Relaxed structures: BiAl0.25Ga0.75O3/KTa0.75Nb0.25O3 on SrTiO3(001)

Each layer is strained to the substrate's lattice, and an alloy is one ordered cell. In a superlattice, the layers' middles were held while the interfaces relaxed.

Bulk BiAl0.25Ga0.75O3, strained in its (001) plane, started from a⁻a⁻c⁺ tilts (BiAl0.25Ga0.75O3), relaxed in r2SCAN:
{"group": "P-1", "cell": {"a": 5.524, "b": 5.524, "c": 7.6, "alpha": 90.02, "beta": 90.03, "gamma": 90.0}, "sites": [["Al", "1a", 0, 0, 0], ["Bi", "2i", 0.0412, 0.4923, 0.7497], ["Bi", "2i", 0.4556, 0.9935, 0.2463], ["Ga", "1b", 0, 0, 0.5], ["Ga", "1e", 0.5, 0.5, 0], ["Ga", "1h", 0.5, 0.5, 0.5], ["O", "2i", 0.0219, 0.0811, 0.2446], ["O", "2i", 0.207, 0.7052, 0.4582], ["O", "2i", 0.2085, 0.7177, 0.0435], ["O", "2i", 0.284, 0.2033, 0.9592], ["O", "2i", 0.2899, 0.2084, 0.5436], ["O", "2i", 0.4784, 0.5834, 0.7517]]}

Bulk BiAl0.25Ga0.75O3, strained in its (001) plane, started from a⁻a⁻c⁻ tilts (BiAl0.25Ga0.75O3), relaxed in r2SCAN:
{"group": "P-1", "cell": {"a": 5.524, "b": 5.524, "c": 7.601, "alpha": 90.03, "beta": 90.03, "gamma": 90.0}, "sites": [["Al", "1a", 0, 0, 0], ["Bi", "2i", 0.0064, 0.5445, 0.7543], ["Bi", "2i", 0.4923, 0.0413, 0.749], ["Ga", "1b", 0, 0, 0.5], ["Ga", "1e", 0.5, 0.5, 0], ["Ga", "1h", 0.5, 0.5, 0.5], ["O", "2i", 0.0811, 0.0219, 0.2446], ["O", "2i", 0.2028, 0.2845, 0.9596], ["O", "2i", 0.2091, 0.2894, 0.544], ["O", "2i", 0.282, 0.7913, 0.9562], ["O", "2i", 0.2951, 0.7932, 0.5414], ["O", "2i", 0.4167, 0.5215, 0.2482]]}

A superlattice of the two layers (3 Al, 11 Bi, 8 Ga, 13 K, 3 Nb, 72 O and 10 Ta atoms), relaxed in r2SCAN:
120
Lattice="5.524 0 0 0 5.524 0 -0.008 -0.0102 47.0605" pbc="T T T"
O 4.158 1.357 0.201
O 4.211 4.124 0.168
Bi 2.55 5.238 1.829
O 0.338 0.106 1.889
Bi 5.319 2.444 1.937
O 2.521 2.946 1.934
O 4.013 1.255 3.428
O 4.455 3.874 3.621
Ga 5.468 0.002 3.815
Ga 2.757 2.771 3.838
O 1.683 4.438 4.041
O 1.205 1.589 4.122
Bi 2.589 0.229 5.735
O 3.208 2.669 5.732
Bi 5.451 3.039 5.689
O 5.115 5.392 5.75
O 1.121 1.565 7.29
O 1.557 4.369 7.269
Ga 2.759 2.758 7.6
Al 5.521 5.52 7.6
O 3.962 1.148 7.931
O 4.398 3.951 7.91
O 0.445 0.116 9.459
Bi 5.484 2.512 9.472
O 2.298 2.877 9.487
Bi 2.801 5.292 9.503
O 3.892 1.138 11.082
O 4.369 3.917 11.069
Ga 2.758 2.756 11.4
Ga 5.52 5.518 11.4
O 1.147 1.595 11.731
O 1.624 4.375 11.718
Bi 2.714 0.221 13.298
O 3.218 2.636 13.313
Bi 0.031 3.001 13.328
O 5.071 5.396 13.342
O 1.085 1.554 14.893
O 1.542 4.348 14.91
Ga 2.811 2.858 15.181
Al 5.49 5.498 15.176
O 3.925 1.104 15.444
O 4.397 3.942 15.462
O 0.346 0.177 17.019
O 2.405 2.5 17.05
Bi 2.79 0.155 17.062
Bi 0.114 2.499 17.079
O 3.949 1.159 18.71
O 4.374 3.857 18.916
Ga 2.815 2.752 19.015
Ga 5.512 5.508 18.988
O 1.099 1.574 19.116
O 1.422 4.154 19.116
Bi 0.261 3.003 20.611
K 2.783 0.03 20.9
O 2.688 2.744 20.98
O 5.458 5.391 20.981
O 1.392 1.324 22.95
O 1.295 4.056 22.934
Ta 0.002 0.016 22.952
O 4.146 1.383 22.955
Ta 2.785 2.767 22.967
O 4.08 4.162 23.002
O 2.732 2.737 24.958
K 5.517 2.753 24.965
O -0.005 5.507 24.964
K 2.749 5.512 24.969
O 1.368 1.367 26.97
O 4.128 1.364 26.957
Nb 2.749 2.749 26.967
O 1.372 4.129 26.963
O 4.133 4.123 26.958
Ta 5.512 5.512 26.959
O 2.754 2.749 28.965
K 5.513 2.75 28.961
K 2.752 5.512 28.961
O 5.511 5.51 28.961
O 1.372 1.371 30.962
O 4.135 1.37 30.962
Ta 2.754 2.752 30.962
O 1.373 4.134 30.962
O 4.136 4.133 30.962
Ta 5.516 5.514 30.962
O 2.754 2.752 32.971
K 5.516 2.752 32.977
K 2.754 5.514 32.977
O 5.516 5.514 32.976
O 1.373 1.371 34.987
O 4.134 1.371 34.987
Nb 2.754 2.752 34.987
O 1.374 4.133 34.987
O 4.135 4.132 34.987
Ta 5.516 5.514 34.987
O 2.754 2.752 37.003
K 5.516 2.752 36.996
K 2.754 5.514 36.996
O 5.516 5.514 36.997
O 1.375 1.375 39.006
O 4.128 1.374 39.017
Ta 2.751 2.751 38.952
O 1.375 4.128 39.007
O 4.128 4.128 39.017
Ta 5.515 5.513 39.068
O 2.732 2.751 41.013
K 5.511 2.751 41.024
O 0.002 5.513 41.016
K 2.75 5.513 41.024
Nb 2.752 2.751 42.923
O 4.127 1.374 43.012
O 4.124 4.132 43.007
O 1.37 1.371 43.063
O 1.367 4.126 43.066
Ta 5.506 5.513 43.154
O 2.825 2.748 45.036
K 2.748 5.506 45.04
K 5.507 2.756 45.061
O 5.441 5.511 45.066
Ta 2.704 2.718 46.91
O 1.338 1.384 46.978
O 1.443 4.244 47.003
Al 5.51 5.468 46.977
